Relaxed structures: Fm-3m KF(100) on Immm CsS(101)

8 cells of KF(100) on 3 of CsS(101), with [01-1] along [010]; the film is strained by +3.1% and −1.8% in the plane and +0.0% along its normal. The learned potential PET-MAD placed the film on the substrate, for up to three pairs of terminations. DFT then relaxed up to 6 Å on each side of the interface, with the rest of the substrate held and the rest of the film rigid, and the same atoms of each slab alone.

The interface (30 Cs, 56 F, 56 K and 30 S atoms), relaxed in r2SCAN+rVV10:
172
Lattice="4.2618 5.9651 0 -14.6544 5.9651 0 0 0 51.2" pbc="T T F"
Cs -6.674 4.771 6.539
Cs -0.369 4.771 6.539
Cs -8.718 10.736 6.539
S -3.601 3.867 7.643
S 2.705 3.867 7.643
S -5.644 9.832 7.643
S -4.838 2.15 7.657
S 1.467 2.15 7.657
S -6.882 8.115 7.657
Cs -1.696 1.216 8.81
Cs -10.045 7.181 8.81
Cs -3.74 7.181 8.81
Cs -4.605 3.295 10.906
Cs 1.7 3.295 10.906
Cs -6.649 9.26 10.906
S -1.478 2.35 12.089
S -11.051 6.602 12.089
S -4.746 6.602 12.089
S 1.56 6.602 12.089
S -9.827 8.315 12.089
S -3.522 8.315 12.089
Cs -7.921 5.659 13.264
Cs -1.615 5.659 13.264
Cs -9.964 11.624 13.264
Cs -2.521 1.801 15.357
Cs -10.87 7.766 15.357
Cs -4.564 7.766 15.357
S 0.61 0.858 16.532
S -8.963 5.11 16.532
S -2.658 5.11 16.532
S 3.648 5.11 16.532
S -7.739 6.823 16.532
S -1.434 6.823 16.532
Cs -5.832 4.167 17.708
Cs 0.473 4.167 17.708
Cs -7.876 10.132 17.708
Cs -0.432 0.309 19.801
Cs -8.781 6.274 19.801
Cs -2.476 6.274 19.801
S -6.875 3.618 20.976
S -0.569 3.618 20.976
S -11.956 5.331 20.976
S -5.651 5.331 20.976
S 0.655 5.331 20.976
S -8.918 9.583 20.976
Cs -3.724 2.67 22.085
Cs -5.773 8.636 22.067
Cs -12.095 8.649 22.174
Cs -6.565 4.742 24.275
Cs -0.261 4.745 24.3
Cs -8.64 10.738 24.278
S -4.665 2.098 25.345
S -3.445 3.809 25.329
S -6.708 8.069 25.34
S -5.474 9.767 25.312
S -13.014 8.078 25.5
S -11.778 9.782 25.452
Cs -9.803 7.064 25.92
Cs -3.552 7.097 25.932
Cs -1.524 1.164 26.179
K -8.772 4.117 28.703
K -3.422 4.71 28.73
F -9.278 6.777 28.68
K -6.599 7.183 28.701
F -3.878 7.43 28.694
K -1.164 7.885 28.707
F 0.064 0.097 28.769
F -2.747 2.114 28.804
F -6.109 4.531 28.769
F -0.833 5.251 28.817
K -11.963 6.385 28.818
K -9.758 9.444 28.8
K -0.165 2.71 28.894
K 1.78 5.451 28.941
F -7.151 9.784 28.912
F -12.269 8.928 29.065
K -2.918 2.255 31.439
F -8.702 4.13 31.375
K -6.083 4.515 31.39
F -3.442 4.854 31.384
K -0.839 5.271 31.446
K -14.475 6.005 31.44
F -11.847 6.36 31.436
K -9.207 6.745 31.378
F -6.57 7.118 31.375
K -3.925 7.478 31.366
F -1.285 7.872 31.377
F -9.695 9.368 31.429
F -0.296 2.658 31.46
F 1.81 5.61 31.48
K -7.066 9.722 31.46
K -12.303 8.958 31.552
F -2.937 2.271 34.068
K -0.306 2.643 34.068
K -8.699 4.135 34.068
F -6.068 4.507 34.068
K -3.437 4.88 34.068
F -0.806 5.253 34.068
K 1.825 5.626 34.068
F -14.461 5.999 34.068
K -11.83 6.372 34.068
F -9.199 6.744 34.068
K -6.568 7.117 34.068
F -3.937 7.49 34.068
K -1.306 7.863 34.068
F -12.33 8.981 34.068
K -9.699 9.354 34.068
F -7.068 9.727 34.068
K -2.937 2.271 36.706
F -0.306 2.643 36.706
F -8.699 4.135 36.706
K -6.068 4.507 36.706
F -3.437 4.88 36.706
K -0.806 5.253 36.706
F 1.825 5.626 36.706
K -14.461 5.999 36.706
F -11.83 6.372 36.706
K -9.199 6.744 36.706
F -6.568 7.117 36.706
K -3.937 7.49 36.706
F -1.306 7.863 36.706
K -12.33 8.981 36.706
F -9.699 9.354 36.706
K -7.068 9.727 36.706
F -2.937 2.271 39.343
K -0.306 2.643 39.343
K -8.699 4.135 39.343
F -6.068 4.507 39.343
K -3.437 4.88 39.343
F -0.806 5.253 39.343
K 1.825 5.626 39.343
F -14.461 5.999 39.343
K -11.83 6.372 39.343
F -9.199 6.744 39.343
K -6.568 7.117 39.343
F -3.937 7.49 39.343
K -1.306 7.863 39.343
F -12.33 8.981 39.343
K -9.699 9.354 39.343
F -7.068 9.727 39.343
K -2.927 2.278 41.982
F -0.305 2.647 41.995
F -8.698 4.138 41.995
K -6.058 4.515 41.982
F -3.436 4.884 41.995
K -0.796 5.26 41.982
F 1.826 5.63 41.995
K -14.451 6.006 41.982
F -11.829 6.375 41.995
K -9.189 6.752 41.982
F -6.567 7.121 41.995
K -3.927 7.497 41.982
F -1.305 7.867 41.995
K -12.32 8.989 41.982
F -9.698 9.358 41.995
K -7.058 9.734 41.982
F -2.938 2.268 44.6
K -0.307 2.642 44.622
K -8.699 4.133 44.622
F -6.069 4.505 44.6
K -3.437 4.879 44.622
F -0.808 5.251 44.6
K 1.824 5.625 44.622
F -14.462 5.996 44.6
K -11.83 6.37 44.622
F -9.2 6.742 44.6
K -6.568 7.116 44.622
F -3.938 7.487 44.6
K -1.307 7.861 44.622
F -12.331 8.979 44.6
K -9.699 9.353 44.622
F -7.069 9.724 44.6

The strained slab of Fm-3m KF(100) alone (56 F and 56 K atoms), relaxed in r2SCAN+rVV10:
112
Lattice="4.2618 5.9651 0 -14.6544 5.9651 0 0 0 30.24" pbc="T T F"
F -2.926 2.283 7.222
K -0.295 2.656 7.204
K -8.687 4.147 7.204
F -6.057 4.52 7.222
K -3.426 4.893 7.204
F -0.795 5.265 7.222
K 1.836 5.638 7.204
F -14.45 6.011 7.222
K -11.818 6.384 7.204
F -9.188 6.756 7.222
K -6.556 7.129 7.204
F -3.926 7.502 7.222
K -1.295 7.875 7.204
F -12.319 8.993 7.222
K -9.687 9.366 7.204
F -7.057 9.739 7.222
K -2.925 2.283 9.847
F -0.295 2.656 9.838
F -8.688 4.148 9.838
K -6.056 4.52 9.847
F -3.426 4.893 9.838
K -0.794 5.266 9.847
F 1.836 5.639 9.838
K -14.449 6.011 9.847
F -11.819 6.385 9.838
K -9.187 6.757 9.847
F -6.557 7.13 9.838
K -3.925 7.502 9.847
F -1.295 7.876 9.838
K -12.318 8.994 9.847
F -9.688 9.367 9.838
K -7.056 9.739 9.847
F -2.925 2.283 12.483
K -0.294 2.656 12.483
K -8.687 4.147 12.483
F -6.056 4.52 12.483
K -3.425 4.893 12.483
F -0.794 5.265 12.483
K 1.837 5.638 12.483
F -14.449 6.011 12.483
K -11.818 6.384 12.483
F -9.187 6.757 12.483
K -6.556 7.129 12.483
F -3.925 7.502 12.483
K -1.294 7.875 12.483
F -12.318 8.994 12.483
K -9.687 9.366 12.483
F -7.056 9.739 12.483
K -2.925 2.283 15.12
F -0.294 2.656 15.12
F -8.687 4.147 15.12
K -6.056 4.52 15.12
F -3.425 4.893 15.12
K -0.794 5.265 15.12
F 1.837 5.638 15.12
K -14.449 6.011 15.12
F -11.818 6.384 15.12
K -9.187 6.757 15.12
F -6.556 7.129 15.12
K -3.925 7.502 15.12
F -1.294 7.875 15.12
K -12.318 8.994 15.12
F -9.687 9.366 15.12
K -7.056 9.739 15.12
F -2.925 2.283 17.758
K -0.294 2.656 17.758
K -8.687 4.147 17.758
F -6.056 4.52 17.758
K -3.425 4.893 17.758
F -0.794 5.265 17.758
K 1.837 5.638 17.758
F -14.449 6.011 17.758
K -11.818 6.384 17.758
F -9.187 6.757 17.758
K -6.556 7.129 17.758
F -3.925 7.502 17.758
K -1.294 7.875 17.758
F -12.318 8.994 17.758
K -9.687 9.366 17.758
F -7.056 9.739 17.758
K -2.915 2.29 20.397
F -0.293 2.659 20.409
F -8.686 4.151 20.409
K -6.046 4.527 20.397
F -3.424 4.896 20.409
K -0.785 5.273 20.397
F 1.838 5.642 20.409
K -14.439 6.018 20.397
F -11.817 6.388 20.409
K -9.177 6.764 20.397
F -6.555 7.133 20.409
K -3.915 7.51 20.397
F -1.293 7.879 20.409
K -12.308 9.001 20.397
F -9.686 9.37 20.409
K -7.046 9.747 20.397
F -2.927 2.28 23.014
K -0.295 2.655 23.036
K -8.687 4.146 23.036
F -6.058 4.517 23.014
K -3.426 4.891 23.036
F -0.796 5.263 23.014
K 1.836 5.637 23.036
F -14.45 6.009 23.014
K -11.818 6.383 23.036
F -9.188 6.754 23.014
K -6.557 7.128 23.036
F -3.927 7.5 23.014
K -1.295 7.874 23.036
F -12.319 8.991 23.014
K -9.687 9.365 23.036
F -7.058 9.737 23.014
